Relaxed structures from a DFT study of vanadium (V, which isn't a vacancy) on Ta's site in TaC (Fm-3m)

They can include metastable forms and reference structures, such as a clean host or a free molecule. Learned potentials proposed many of the starting structures, and made any amorphous part.

A periodic cell (C64Ta63V, net moment 1.4 μB), relaxed in PBEsol:
128
Lattice="0 8.8778 8.8778 8.8778 0 8.8778 8.8778 8.8778 0" pbc="T T T"
V 0.003 0.017 0.014
Ta 2.193 0.002 2.195
C 2.216 2.219 2.218
Ta 4.44 2.221 2.219
C 4.437 4.44 2.218
Ta 6.656 4.438 2.219
C 6.658 6.661 2.217
Ta 8.876 6.682 2.196
C 8.875 8.878 2.193
Ta 4.439 0.002 4.441
C 4.437 2.22 4.438
Ta 6.656 2.221 4.435
C 2.216 4.44 4.438
Ta 4.436 4.439 4.438
C 6.657 4.44 4.438
Ta 8.876 4.442 4.439
C 4.437 6.661 4.438
Ta 6.657 6.661 4.441
C 8.876 6.662 4.429
Ta 11.094 6.661 4.441
C 6.658 8.879 4.429
Ta 8.875 8.877 4.45
C 11.093 8.879 4.429
Ta 6.656 11.098 4.441
C 8.876 11.096 4.429
Ta 11.095 11.098 4.441
Ta 6.678 0.002 6.679
C 6.658 2.22 6.659
Ta 8.876 2.197 6.68
C 4.437 4.44 6.659
Ta 6.657 4.443 6.658
C 8.876 4.431 6.66
Ta 11.094 4.443 6.659
C 2.216 6.661 6.659
Ta 4.44 6.66 6.659
C 6.658 6.661 6.659
Ta 8.875 6.656 6.654
C 11.093 6.661 6.659
Ta 13.312 6.66 6.659
C 4.428 8.879 6.66
Ta 6.652 8.878 6.655
C 8.876 8.88 6.657
Ta 11.1 8.879 6.654
C 13.323 8.879 6.661
Ta 4.44 11.098 6.658
C 6.658 11.097 6.659
Ta 8.876 11.104 6.654
C 11.093 11.097 6.659
Ta 13.312 11.098 6.658
Ta 6.657 13.316 6.658
C 8.876 13.327 6.661
Ta 11.094 13.315 6.658
Ta 6.679 2.197 8.877
C 8.875 2.195 8.876
Ta 11.071 2.197 8.878
Ta 4.437 4.442 8.878
C 6.659 4.431 8.877
C 11.093 4.431 8.878
Ta 13.316 4.443 8.878
Ta 8.875 4.451 8.876
Ta 2.195 6.681 8.878
C 4.428 6.662 8.877
Ta 6.652 6.656 8.876
C 8.876 6.659 8.878
Ta 11.1 6.656 8.877
C 13.323 6.663 8.878
Ta 15.555 6.681 8.877
C 2.19 8.878 8.876
Ta 4.45 8.877 8.876
C 6.657 8.88 8.878
Ta 8.876 8.879 8.877
C 11.093 8.88 8.878
Ta 13.298 8.878 8.875
C 15.562 8.878 8.876
C 4.427 11.096 8.877
Ta 6.652 11.104 8.877
C 8.876 11.096 8.879
Ta 11.1 11.104 8.877
C 13.324 11.096 8.877
C 6.659 13.327 8.877
Ta 8.875 13.301 8.876
C 11.092 13.327 8.877
C 8.875 15.568 8.876
Ta 8.876 2.196 11.071
Ta 6.656 4.442 11.096
C 8.876 4.431 11.095
Ta 11.095 4.443 11.096
Ta 4.44 6.66 11.096
C 6.658 6.661 11.095
Ta 8.876 6.656 11.103
C 11.093 6.661 11.095
Ta 13.312 6.66 11.096
C 4.427 8.879 11.094
Ta 6.652 8.879 11.102
C 8.876 8.88 11.094
Ta 11.1 8.879 11.103
C 13.324 8.88 11.094
Ta 15.557 8.88 11.072
C 6.658 11.097 11.094
Ta 8.875 11.104 11.103
C 11.093 11.097 11.095
Ta 13.312 11.099 11.097
C 15.535 11.097 11.096
C 8.876 13.327 11.094
Ta 11.095 13.316 11.096
C 13.315 13.318 11.096
C 11.094 15.539 11.095
Ta 8.876 4.443 13.319
Ta 6.657 6.66 13.313
C 8.876 6.663 13.325
Ta 11.095 6.66 13.313
C 6.659 8.879 13.325
Ta 8.875 8.877 13.298
C 11.092 8.879 13.325
Ta 13.314 8.88 13.318
C 8.876 11.096 13.326
Ta 11.095 11.099 13.313
C 13.315 11.098 13.316
C 11.094 13.318 13.316
Ta 13.314 13.317 13.316
C 15.535 13.318 13.316
C 13.314 15.539 13.316
C 11.094 11.097 15.537
C 13.314 13.318 15.537
C 15.535 15.539 15.537
Ta 8.876 6.681 15.556
C 8.875 8.878 15.565
Ta 11.073 8.88 15.557

A periodic cell (C64Ta63V, net moment 1.3 μB), relaxed in r2SCAN:
128
Lattice="0 8.9235 8.9235 8.9235 0 8.9235 8.9235 8.9235 0" pbc="T T T"
V 0 0 0
Ta 2.211 2.211 0
Ta 4.462 4.462 0
Ta 6.712 6.712 0
Ta 2.211 0 2.211
Ta 0 2.211 2.211
C 2.229 2.229 2.229
C 4.462 4.462 2.23
C 6.694 6.694 2.229
Ta 8.924 6.712 2.211
Ta 6.712 8.924 2.211
C 8.924 8.924 2.215
Ta 4.462 0 4.462
C 4.462 2.23 4.462
Ta 0 4.462 4.462
C 2.23 4.462 4.462
Ta 4.462 4.462 4.462
C 6.693 4.462 4.462
Ta 8.924 4.462 4.462
C 4.462 6.693 4.462
Ta 6.694 6.694 4.461
C 8.924 6.695 4.456
Ta 11.153 6.694 4.461
Ta 4.462 8.924 4.462
C 6.695 8.924 4.456
Ta 8.924 8.924 4.482
C 11.152 8.924 4.456
Ta 6.694 11.153 4.461
C 8.924 11.152 4.456
Ta 11.153 11.153 4.461
Ta 6.712 0 6.712
C 6.694 2.229 6.694
Ta 8.924 2.211 6.712
C 4.462 4.462 6.693
Ta 6.694 4.461 6.694
C 8.924 4.456 6.695
Ta 11.153 4.461 6.694
Ta 0 6.712 6.712
C 2.229 6.694 6.694
Ta 4.461 6.694 6.694
C 6.692 6.692 6.692
Ta 8.924 6.69 6.69
C 11.155 6.692 6.692
Ta 13.386 6.694 6.694
Ta 2.211 8.924 6.712
C 4.456 8.924 6.695
Ta 6.69 8.924 6.69
C 8.924 8.924 6.695
Ta 11.157 8.924 6.69
C 13.391 8.924 6.695
Ta 4.461 11.153 6.694
C 6.692 11.155 6.692
Ta 8.924 11.157 6.69
C 11.155 11.155 6.692
Ta 13.386 11.153 6.694
Ta 6.694 13.386 6.694
C 8.924 13.391 6.695
Ta 11.153 13.386 6.694
Ta 6.712 2.211 8.924
C 8.924 2.215 8.924
Ta 4.462 4.462 8.924
C 6.695 4.456 8.924
Ta 8.924 4.482 8.924
C 11.152 4.456 8.924
Ta 2.211 6.712 8.924
C 4.456 6.695 8.924
Ta 6.69 6.69 8.924
C 8.924 6.695 8.924
Ta 11.157 6.69 8.924
C 13.391 6.695 8.924
C 2.215 8.924 8.924
Ta 4.482 8.924 8.924
C 6.695 8.924 8.924
Ta 8.924 8.924 8.924
C 11.152 8.924 8.924
Ta 13.365 8.924 8.924
C 15.632 8.924 8.924
C 4.456 11.152 8.924
Ta 6.69 11.157 8.924
C 8.924 11.152 8.924
Ta 11.157 11.157 8.924
C 13.391 11.152 8.924
C 6.695 13.391 8.924
Ta 8.924 13.365 8.924
C 11.152 13.391 8.924
C 8.924 15.632 8.924
Ta 6.694 4.461 11.153
C 8.924 4.456 11.152
Ta 11.153 4.461 11.153
Ta 4.461 6.694 11.153
C 6.692 6.692 11.155
Ta 8.924 6.69 11.157
C 11.155 6.692 11.155
Ta 13.386 6.694 11.153
C 4.456 8.924 11.152
Ta 6.69 8.924 11.157
C 8.924 8.924 11.152
Ta 11.157 8.924 11.157
C 13.391 8.924 11.152
Ta 4.461 11.153 11.153
C 6.692 11.155 11.155
Ta 8.924 11.157 11.157
C 11.155 11.155 11.155
Ta 13.386 11.153 11.153
C 15.618 11.153 11.153
Ta 6.694 13.386 11.153
C 8.924 13.391 11.152
Ta 11.153 13.386 11.153
C 13.385 13.385 11.154
C 11.153 15.618 11.153
Ta 6.694 6.694 13.386
C 8.924 6.695 13.391
Ta 11.153 6.694 13.386
C 6.695 8.924 13.391
Ta 8.924 8.924 13.365
C 11.152 8.924 13.391
Ta 6.694 11.153 13.386
C 8.924 11.152 13.391
Ta 11.153 11.153 13.386
C 13.385 11.154 13.385
C 11.154 13.385 13.385
Ta 13.385 13.385 13.385
C 15.617 13.385 13.385
C 13.385 15.617 13.385
C 8.924 8.924 15.632
C 11.153 11.153 15.618
C 13.385 13.385 15.617
C 15.618 15.618 15.618
